Relaxed surfaces of SrSi2 (P-3m1)

Miller indices refer to the conventional cell with roughly a = 4.0 Å, c = 5.1 Å. A slab's termination, or an adsorbate's site, needn't be the most stable one. Unless it was free, the lattice is the bulk crystal's, which may come from another functional.

A (01-11) slab (6 Si and 3 Sr atoms), relaxed in RPBE:
9
Lattice="4.0139 0 0 -2.007 6.2827 0 0 0 21.7103" pbc="T T F"
Si 2.007 2.356 7.611
Sr 2.007 5.996 7.923
Si 0 3.462 8.337
Si 0 4.44 10.577
Sr 2.007 1.923 10.855
Si 2.007 5.69 11.133
Si 0 0.384 13.373
Sr 0 4.134 13.787
Si 2.007 1.491 14.099

A (01-11) slab with H added as an adsorbate (1 H, 12 Si and 6 Sr atoms), relaxed in RPBE with the first 10 atoms held:
19
Lattice="2.007 6.2827 0 -8.0279 0 0 0 0 21.7103" pbc="T T F"
Si -6.021 2.356 6.361
Si -2.007 2.356 6.361
Sr -6.021 5.996 6.673
Sr -2.007 5.996 6.673
Si -4.014 3.462 7.087
Si 0 3.462 7.087
Si -4.014 4.44 9.327
Si 0 4.44 9.327
Sr -6.021 1.923 9.605
Sr -2.007 1.923 9.605
Si -6.028 5.714 9.856
Si -1.999 5.707 9.864
Si -4.074 0.211 12.19
Si 0.063 0.218 12.18
Sr -4.034 4.047 12.53
Sr 0.025 4.088 12.496
Si -2.002 1.403 12.759
Si -6.023 1.486 12.796
H -2.002 1.212 14.269

A (01-11) slab with H added as an adsorbate (1 H, 12 Si and 6 Sr atoms), relaxed in RPBE with the first 10 atoms held:
19
Lattice="2.007 6.2827 0 -8.0279 0 0 0 0 21.7103" pbc="T T F"
Si -6.021 2.356 6.361
Si -2.007 2.356 6.361
Sr -6.021 5.996 6.673
Sr -2.007 5.996 6.673
Si -4.014 3.462 7.087
Si 0 3.462 7.087
Si -4.014 4.44 9.327
Si 0 4.44 9.327
Sr -6.021 1.923 9.605
Sr -2.007 1.923 9.605
Si -6.02 5.679 9.888
Si -2.004 5.695 9.878
Si -4.018 0.349 12.141
Si 0.007 0.424 12.12
Sr -3.991 4.071 12.512
Sr -0.019 4.125 12.563
Si -5.997 1.515 12.856
Si -2.019 1.499 12.852
H -5.993 5.383 13.037

A (01-11) slab with N added as an adsorbate (1 N, 12 Si and 6 Sr atoms), relaxed in RPBE with the first 10 atoms held:
19
Lattice="2.007 6.2827 0 -8.0279 0 0 0 0 21.7103" pbc="T T F"
Si -6.021 2.356 6.361
Si -2.007 2.356 6.361
Sr -6.021 5.996 6.673
Sr -2.007 5.996 6.673
Si -4.014 3.462 7.087
Si 0 3.462 7.087
Si -4.014 4.44 9.327
Si 0 4.44 9.327
Sr -6.021 1.923 9.605
Sr -2.007 1.923 9.605
Si -6.028 5.689 9.844
Si -2.001 5.679 9.84
Si -4.073 0.376 12.025
Si 0.065 0.314 12.075
Si -2.001 1.318 12.73
Sr -0.032 4.048 12.662
Sr -3.965 4.088 12.707
Si -6.016 1.447 12.886
N -1.998 2.848 13.382

A (01-11) slab with N added as an adsorbate (1 N, 12 Si and 6 Sr atoms), relaxed in RPBE with the first 10 atoms held:
19
Lattice="2.007 6.2827 0 -8.0279 0 0 0 0 21.7103" pbc="T T F"
Si -6.021 2.356 6.361
Si -2.007 2.356 6.361
Sr -6.021 5.996 6.673
Sr -2.007 5.996 6.673
Si -4.014 3.462 7.087
Si 0 3.462 7.087
Si -4.014 4.44 9.327
Si 0 4.44 9.327
Sr -6.021 1.923 9.605
Sr -2.007 1.923 9.605
Si -6.021 5.694 9.85
Si -1.997 5.715 9.835
Si -3.974 0.498 12.052
Si -0.14 0.165 12.168
N -5.172 1.756 12.195
Sr -4.148 4.007 12.508
Sr -0.322 4.356 12.664
Si -1.982 1.505 12.799
Si -6.698 1.793 12.965
